Relaxed structures from a DFT study of B on Si's site at the perfect screw dislocation in Si (Fd-3m)

They can include metastable forms and reference structures, such as a clean host or a free molecule. Learned potentials proposed many of the starting structures, and made any amorphous part.

The defect in the dipole's cell (BSi575), relaxed in r2SCAN:
576
Lattice="20.3435 -18.8596 1.9249 19.8426 18.8596 -1.9245 0 0 15.3992" pbc="T T T"
Si 28.888 9.806 -0.954
Si 13.282 8.967 -0.69
Si 26.655 9.061 -0.73
Si 13.278 6.611 -0.625
Si 15.503 9.772 -0.552
Si 24.412 13.005 -0.574
Si 17.765 5.874 -0.461
Si 24.45 5.879 -0.513
Si 19.974 9.035 -0.493
Si 22.197 9.836 -0.534
Si 15.501 12.13 -0.519
Si 22.189 12.197 -0.484
Si 19.984 6.677 -0.449
Si 17.72 12.931 -0.444
Si 17.795 3.519 -0.318
Si 24.484 3.511 -0.342
Si 17.698 15.288 -0.312
Si 19.91 16.102 -0.291
Si 13.574 -0.452 0.05
Si 15.74 0.363 -0.027
Si 22.349 0.411 -0.017
Si 39.056 0.384 0.011
Si 19.849 18.455 -0.043
Si 5.595 0.441 0.081
Si 26.541 -0.273 0.217
Si 28.739 0.528 0.297
Si 24.654 -3.492 0.404
Si 13.505 -2.812 0.361
Si 5.486 2.787 0.359
Si 34.52 3.469 0.391
Si 32.299 2.649 0.516
Si 11.319 -3.704 0.645
Si 26.856 -2.637 0.555
Si 7.717 3.512 0.609
Si 11.306 -6.024 0.72
Si 7.709 5.888 0.704
Si 29.137 -6.656 0.84
Si 29.996 6.641 0.849
Si 30.012 9.007 0.922
Si 9.054 -6.693 1.045
Si 9.922 9.024 0.97
Si 9.924 6.658 1.05
Si 31.354 -5.895 1.186
Si 27.742 5.949 1.172
Si 12.159 9.764 1.192
Si 25.547 9.842 1.24
Si 31.343 -3.52 1.283
Si 27.687 3.617 1.252
Si 14.409 5.845 1.346
Si 25.545 12.208 1.301
Si 6.763 -2.666 1.379
Si 12.204 2.679 1.351
Si 16.632 6.643 1.439
Si 23.33 6.692 1.405
Si 16.625 9.001 1.389
Si 23.321 9.053 1.372
Si 18.847 9.802 1.432
Si 14.377 12.913 1.393
Si 4.544 -3.49 1.501
Si 33.576 -2.8 1.532
Si 14.426 3.486 1.493
Si 21.108 5.895 1.481
Si 18.837 12.159 1.475
Si 21.056 12.962 1.465
Si 10.287 -0.55 1.605
Si 25.557 2.525 1.56
Si 18.924 2.734 1.638
Si 21.138 3.537 1.616
Si 21.028 15.318 1.606
Si 33.457 -0.456 1.812
B 25.506 0.44 1.825
Si 23.607 -0.276 1.908
Si 2.195 0.415 1.907
Si 12.407 0.354 1.884
Si 19 0.382 1.905
Si 35.686 0.358 1.912
Si 16.791 -0.431 1.955
Si 6.676 -0.34 2.028
Si 19.156 -16.123 2.183
Si 21.367 -15.306 2.203
Si 21.314 -3.501 2.205
Si 16.834 -2.785 2.187
Si 21.348 -12.949 2.335
Si 19.103 -6.684 2.339
Si 21.323 -5.865 2.349
Si 14.621 -3.59 2.291
Si 23.52 -2.648 2.25
Si 35.652 2.702 2.267
Si 4.36 3.576 2.286
Si 16.881 -12.218 2.375
Si 23.565 -12.145 2.41
Si 16.88 -9.856 2.426
Si 23.566 -9.785 2.442
Si 19.102 -9.046 2.383
Si 14.63 -5.947 2.422
Si 14.657 -13.026 2.466
Si 25.79 -6.621 2.514
Si 10.155 -2.775 2.513
Si 12.406 -9.102 2.625
Si 25.784 -8.977 2.579
Si 12.414 -6.75 2.631
Si 28.022 -3.48 2.578
Si 31.147 3.48 2.559
Si 28.023 -5.848 2.707
Si 8.813 2.869 2.656
Si 31.151 5.842 2.698
Si 28.771 0.559 2.799
Si 8.711 0.562 2.932
Si 28.891 9.819 2.9
Si 7.934 -5.871 3.036
Si 11.057 5.853 3.043
Si 32.505 -6.744 3.108
Si 28.902 2.859 3.077
Si 26.662 9.059 3.142
Si 7.946 -3.501 3.155
Si 30.233 -2.768 3.228
Si 11.06 3.486 3.184
Si 13.282 6.636 3.231
Si 26.662 6.698 3.152
Si 13.276 8.999 3.166
Si 24.451 5.887 3.311
Si 15.503 9.78 3.299
Si 22.195 9.828 3.311
Si 15.495 12.138 3.33
Si 24.409 12.994 3.264
Si 34.707 -3.59 3.449
Si 24.478 3.522 3.421
Si 17.759 5.867 3.386
Si 19.98 6.67 3.395
Si 19.971 9.028 3.353
Si 22.188 12.188 3.363
Si 17.715 12.939 3.407
Si 3.394 -2.721 3.483
Si 26.622 -0.241 3.495
Si 15.567 2.698 3.474
Si 17.784 3.509 3.525
Si 17.691 15.296 3.542
Si 36.92 -2.786 3.553
Si 22.256 2.758 3.563
Si 19.903 16.105 3.564
Si 3.241 -0.379 3.822
Si 20.15 -0.397 3.837
Si 36.868 -0.432 3.784
Si 15.613 0.355 3.83
Si 22.356 0.404 3.776
Si 39.077 0.383 3.835
Si 19.829 18.457 3.831
Si 13.385 -0.458 3.931
Si 5.406 0.436 3.9
Si 32.472 0.352 3.86
Si 22.494 -16.093 4.103
Si 18.027 -15.346 4.14
Si 17.961 -3.564 4.124
Si 20.173 -2.748 4.1
Si 30.345 -0.543 4.138
Si 24.641 -3.47 4.222
Si 13.491 -2.804 4.21
Si 5.472 2.796 4.211
Si 18.006 -12.988 4.279
Si 24.687 -12.928 4.337
Si 20.226 -12.178 4.269
Si 20.223 -9.818 4.31
Si 15.759 -6.724 4.333
Si 22.444 -6.647 4.297
Si 17.978 -5.92 4.257
Si 26.824 -2.573 4.308
Si 34.513 3.484 4.253
Si 13.537 -12.244 4.436
Si 15.758 -9.082 4.366
Si 22.444 -9.009 4.351
Si 24.663 -5.834 4.394
Si 32.29 2.678 4.393
Si 26.909 -12.145 4.508
Si 13.539 -9.89 4.502
Si 26.91 -9.789 4.52
Si 11.259 -3.529 4.459
Si 7.657 3.687 4.496
Si 11.265 -5.905 4.555
Si 7.669 6.007 4.57
Si 29.143 -6.677 4.691
Si 30.017 6.647 4.689
Si 29.138 -9.036 4.767
Si 9.927 9.031 4.822
Si 30.019 9.011 4.765
Si 9.05 -6.675 4.901
Si 9.921 6.672 4.897
Si 31.396 -6.017 5.019
Si 27.803 5.875 5.034
Si 31.403 -3.697 5.092
Si 27.808 3.5 5.126
Si 12.157 9.78 5.069
Si 25.533 9.862 5.085
Si 6.772 -2.698 5.199
Si 12.214 2.65 5.228
Si 14.409 5.832 5.193
Si 23.326 6.682 5.243
Si 16.626 8.999 5.237
Si 23.318 9.046 5.217
Si 25.531 12.218 5.153
Si 4.551 -3.506 5.338
Si 14.434 3.469 5.346
Si 21.102 5.899 5.327
Si 16.632 6.638 5.289
Si 18.849 9.801 5.279
Si 18.842 12.16 5.321
Si 14.379 12.914 5.253
Si 21.063 12.966 5.311
Si 33.59 -2.812 5.379
Si 25.575 2.777 5.377
Si 8.691 0.532 5.455
Si 18.913 2.735 5.482
Si 21.124 3.544 5.459
Si 21.039 15.325 5.451
Si 25.697 0.43 5.593
Si 33.652 -0.453 5.688
Si 6.572 -0.373 5.733
Si 23.469 -0.361 5.746
Si 18.998 0.382 5.714
Si 16.8 -0.432 5.751
Si 2.193 0.414 5.806
Si 35.819 0.359 5.767
Si 12.303 0.324 5.877
Si 19.164 -16.125 6.027
Si 21.375 -15.313 6.049
Si 16.831 -2.783 6.025
Si 14.619 -3.592 6.135
Si 21.298 -3.522 6.059
Si 23.513 -2.706 6.103
Si 35.672 2.701 6.109
Si 4.357 3.577 6.141
Si 21.354 -12.955 6.182
Si 16.881 -12.213 6.228
Si 19.1 -9.048 6.235
Si 19.097 -6.69 6.192
Si 21.316 -5.88 6.201
Si 14.659 -13.018 6.326
Si 23.572 -12.15 6.259
Si 16.878 -9.854 6.278
Si 23.567 -9.791 6.289
Si 14.633 -5.948 6.262
Si 12.407 -9.092 6.446
Si 25.793 -9.004 6.422
Si 12.409 -6.734 6.433
Si 25.788 -6.64 6.353
Si 27.989 -3.458 6.366
Si 8.821 2.757 6.363
Si 31.12 3.479 6.437
Si 28.006 -5.834 6.533
Si 10.164 -2.884 6.505
Si 31.134 5.848 6.556
Si 30.354 -0.574 6.658
Si 28.891 9.811 6.745
Si 10.269 -0.578 6.782
Si 7.918 -5.868 6.893
Si 30.243 -2.879 6.929
Si 11.04 5.849 6.887
Si 32.499 -6.725 7.006
Si 7.916 -3.501 7.033
Si 11.029 3.48 7.007
Si 26.655 6.72 6.959
Si 13.282 8.967 7.01
Si 26.656 9.069 6.967
Si 28.912 2.755 7.077
Si 13.279 6.611 7.075
Si 15.503 9.771 7.148
Si 24.413 13.004 7.124
Si 17.766 5.874 7.237
Si 24.441 5.918 7.168
Si 19.985 6.677 7.247
Si 19.975 9.035 7.205
Si 22.199 9.831 7.16
Si 15.501 12.13 7.181
Si 22.19 12.194 7.213
Si 34.704 -3.591 7.304
Si 3.413 -2.722 7.325
Si 15.583 2.705 7.332
Si 24.456 3.563 7.3
Si 17.72 12.931 7.256
Si 36.915 -2.785 7.413
Si 22.242 2.766 7.402
Si 17.794 3.518 7.379
Si 17.698 15.288 7.388
Si 19.91 16.101 7.41
Si 32.389 0.322 7.564
Si 22.297 0.412 7.63
Si 13.578 -0.451 7.746
Si 3.37 -0.377 7.681
Si 20.091 -0.4 7.682
Si 26.662 -0.365 7.676
Si 36.866 -0.434 7.683
Si 15.746 0.363 7.666
Si 39.057 0.384 7.71
Si 19.847 18.454 7.658
Si 5.595 0.441 7.78
Si 20.16 -2.751 7.948
Si 22.488 -16.09 7.963
Si 18.039 -15.34 7.986
Si 17.948 -3.561 7.972
Si 28.779 0.532 7.989
Si 18.013 -12.985 8.126
Si 20.231 -12.178 8.115
Si 22.441 -6.657 8.148
Si 17.968 -5.919 8.107
Si 24.647 -3.494 8.088
Si 13.506 -2.811 8.06
Si 5.486 2.787 8.059
Si 34.522 3.469 8.091
Si 24.689 -12.926 8.196
Si 20.224 -9.821 8.158
Si 15.752 -9.082 8.218
Si 22.445 -9.015 8.2
Si 15.748 -6.723 8.185
Si 24.662 -5.853 8.241
Si 26.867 -2.684 8.227
Si 32.304 2.647 8.214
Si 13.524 -12.232 8.29
Si 11.32 -3.702 8.344
Si 7.717 3.513 8.309
Si 26.904 -12.123 8.405
Si 13.524 -9.867 8.351
Si 26.907 -9.771 8.396
Si 11.308 -6.022 8.419
Si 7.709 5.889 8.404
Si 29.137 -6.651 8.53
Si 30.015 6.667 8.548
Si 29.14 -9.019 8.615
Si 30.022 9.026 8.622
Si 9.055 -6.689 8.743
Si 9.922 6.662 8.75
Si 9.92 9.03 8.67
Si 31.355 -5.895 8.884
Si 27.752 3.682 8.948
Si 27.763 6.001 8.872
Si 12.159 9.765 8.891
Si 25.547 9.844 8.94
Si 31.344 -3.521 8.976
Si 14.411 5.844 9.046
Si 25.545 12.21 9.001
Si 6.763 -2.666 9.078
Si 12.205 2.679 9.051
Si 16.634 6.642 9.139
Si 23.327 6.7 9.106
Si 16.626 9 9.089
Si 23.32 9.058 9.073
Si 18.848 9.802 9.131
Si 14.376 12.914 9.094
Si 4.544 -3.491 9.2
Si 33.578 -2.802 9.23
Si 25.567 2.791 9.233
Si 14.427 3.485 9.194
Si 21.106 5.9 9.18
Si 18.838 12.159 9.175
Si 21.058 12.958 9.164
Si 10.291 -0.549 9.305
Si 18.919 2.735 9.338
Si 21.131 3.543 9.316
Si 21.028 15.316 9.306
Si 33.467 -0.457 9.512
Si 25.51 0.432 9.54
Si 23.343 -0.376 9.615
Si 2.194 0.415 9.607
Si 12.412 0.354 9.584
Si 18.994 0.384 9.604
Si 35.693 0.358 9.612
Si 16.788 -0.43 9.654
Si 6.677 -0.34 9.727
Si 19.156 -16.123 9.883
Si 21.367 -15.306 9.903
Si 21.284 -3.535 9.907
Si 16.835 -2.784 9.887
Si 21.347 -12.949 10.035
Si 19.091 -6.697 10.039
Si 21.309 -5.89 10.049
Si 14.622 -3.587 9.991
Si 23.494 -2.719 9.953
Si 35.653 2.702 9.967
Si 4.36 3.577 9.985
Si 16.88 -12.221 10.075
Si 23.565 -12.144 10.109
Si 16.876 -9.861 10.126
Si 23.566 -9.785 10.141
Si 19.097 -9.055 10.083
Si 14.633 -5.944 10.121
Si 14.657 -13.027 10.166
Si 25.79 -6.619 10.213
Si 10.156 -2.774 10.212
Si 12.414 -9.092 10.324
Si 25.785 -8.975 10.279
Si 12.418 -6.743 10.331
Si 28.036 -3.482 10.278
Si 31.151 3.478 10.26
Si 28.025 -5.85 10.402
Si 8.813 2.87 10.355
Si 31.151 5.843 10.399
Si 28.794 0.56 10.513
Si 8.712 0.563 10.63
Si 28.893 9.825 10.602
Si 7.935 -5.87 10.736
Si 11.057 5.855 10.742
Si 32.503 -6.744 10.808
Si 28.903 2.865 10.791
Si 26.662 9.067 10.845
Si 7.947 -3.499 10.854
Si 30.244 -2.767 10.925
Si 11.06 3.486 10.883
Si 13.283 6.636 10.93
Si 26.663 6.709 10.86
Si 13.275 8.999 10.866
Si 24.441 5.923 11.03
Si 15.503 9.78 10.998
Si 22.196 9.825 11.017
Si 15.495 12.137 11.03
Si 24.409 12.994 10.965
Si 34.707 -3.59 11.149
Si 17.76 5.866 11.087
Si 19.98 6.672 11.097
Si 19.972 9.029 11.054
Si 22.189 12.186 11.065
Si 17.715 12.938 11.107
Si 3.394 -2.722 11.182
Si 15.568 2.698 11.175
Si 17.785 3.509 11.228
Si 24.461 3.569 11.164
Si 17.69 15.296 11.242
Si 36.92 -2.786 11.252
Si 22.249 2.767 11.262
Si 19.903 16.104 11.264
Si 26.763 -0.326 11.445
Si 3.241 -0.38 11.522
Si 36.868 -0.432 11.488
Si 15.618 0.356 11.535
Si 22.301 0.416 11.534
Si 39.076 0.383 11.537
Si 19.829 18.456 11.532
Si 13.39 -0.458 11.633
Si 20.111 -0.399 11.558
Si 5.406 0.436 11.599
Si 32.49 0.354 11.561
Si 22.494 -16.093 11.802
Si 18.028 -15.347 11.841
Si 17.957 -3.566 11.827
Si 20.168 -2.752 11.806
Si 30.369 -0.546 11.842
Si 24.638 -3.476 11.943
Si 13.493 -2.803 11.91
Si 5.472 2.796 11.911
Si 18.006 -12.988 11.979
Si 24.687 -12.927 12.037
Si 20.226 -12.179 11.969
Si 20.222 -9.82 12.01
Si 15.757 -6.726 12.034
Si 22.44 -6.652 11.999
Si 17.975 -5.922 11.959
Si 34.515 3.484 11.954
Si 13.537 -12.245 12.137
Si 15.757 -9.084 12.067
Si 22.444 -9.012 12.052
Si 24.661 -5.84 12.096
Si 26.856 -2.654 12.061
Si 32.293 2.678 12.096
Si 26.909 -12.143 12.208
Si 13.539 -9.891 12.203
Si 26.909 -9.787 12.22
Si 11.26 -3.527 12.159
Si 7.657 3.687 12.195
Si 11.267 -5.903 12.256
Si 7.669 6.007 12.269
Si 29.139 -6.666 12.399
Si 30.016 6.645 12.391
Si 29.135 -9.028 12.469
Si 9.926 9.033 12.522
Si 30.019 9.009 12.466
Si 9.051 -6.671 12.602
Si 9.92 6.673 12.596
Si 31.396 -6.016 12.72
Si 27.801 5.874 12.738
Si 31.406 -3.697 12.793
Si 27.806 3.499 12.84
Si 12.157 9.78 12.769
Si 25.532 9.863 12.791
Si 6.772 -2.698 12.899
Si 12.214 2.65 12.928
Si 14.409 5.832 12.893
Si 16.626 8.999 12.937
Si 23.317 9.047 12.93
Si 25.53 12.219 12.855
Si 4.551 -3.507 13.038
Si 14.434 3.469 13.047
Si 21.101 5.901 13.031
Si 16.632 6.638 12.989
Si 23.326 6.683 12.972
Si 18.849 9.802 12.98
Si 18.842 12.161 13.021
Si 14.379 12.914 12.953
Si 21.063 12.966 13.012
Si 33.591 -2.811 13.08
Si 25.573 2.775 13.096
Si 8.691 0.532 13.153
Si 18.916 2.735 13.186
Si 21.127 3.547 13.168
Si 21.038 15.325 13.151
Si 33.649 -0.453 13.398
Si 6.572 -0.373 13.432
Si 18.996 0.384 13.445
Si 25.701 0.439 13.432
Si 16.8 -0.431 13.465
Si 23.472 -0.359 13.467
Si 2.193 0.413 13.506
Si 35.817 0.359 13.472
Si 12.303 0.324 13.578
Si 19.164 -16.125 13.728
Si 21.375 -15.314 13.749
Si 16.831 -2.783 13.729
Si 14.619 -3.592 13.836
Si 21.298 -3.522 13.765
Si 23.513 -2.705 13.821
Si 35.671 2.701 13.81
Si 4.357 3.576 13.841
Si 21.353 -12.956 13.883
Si 16.881 -12.213 13.928
Si 19.1 -9.048 13.936
Si 19.097 -6.69 13.893
Si 21.316 -5.88 13.903
Si 14.659 -13.017 14.028
Si 23.572 -12.15 13.959
Si 16.878 -9.854 13.979
Si 23.566 -9.792 13.991
Si 14.633 -5.949 13.963
Si 12.407 -9.093 14.147
Si 25.792 -9.006 14.123
Si 12.409 -6.734 14.134
Si 25.786 -6.642 14.059
Si 27.993 -3.462 14.118
Si 8.821 2.756 14.062
Si 31.113 3.475 14.138
Si 10.164 -2.884 14.205
Si 28.001 -5.837 14.252
Si 31.131 5.842 14.257
Si 30.323 -0.574 14.364
Si 10.268 -0.578 14.481
Si 7.917 -5.867 14.595
Si 30.251 -2.88 14.633
Si 11.041 5.849 14.585
Si 32.499 -6.724 14.707
Si 7.916 -3.5 14.734
Si 11.029 3.48 14.706
Si 26.651 6.71 14.665
Si 28.906 2.745 14.788
Si 34.703 -3.591 15.006
Si 3.413 -2.722 15.024
Si 15.584 2.706 15.033
Si 36.914 -2.785 15.113
Si 22.254 2.757 15.101
Si 32.368 0.323 15.265
Si 3.37 -0.377 15.38
Si 20.129 -0.395 15.401
Si 36.865 -0.434 15.386
Si 22.488 -16.091 15.663
Si 18.038 -15.34 15.686
Si 17.952 -3.559 15.674
Si 20.164 -2.745 15.654
Si 18.013 -12.985 15.827
Si 20.231 -12.177 15.815
Si 22.442 -6.655 15.85
Si 17.97 -5.916 15.809
Si 24.689 -12.927 15.896
Si 20.225 -9.82 15.858
Si 15.751 -9.082 15.918
Si 22.444 -9.013 15.901
Si 15.75 -6.723 15.886
Si 24.661 -5.851 15.944
Si 13.521 -12.234 15.991
Si 26.904 -12.124 16.105
Si 13.523 -9.869 16.052
Si 26.907 -9.772 16.096
Si 29.141 -9.023 16.318
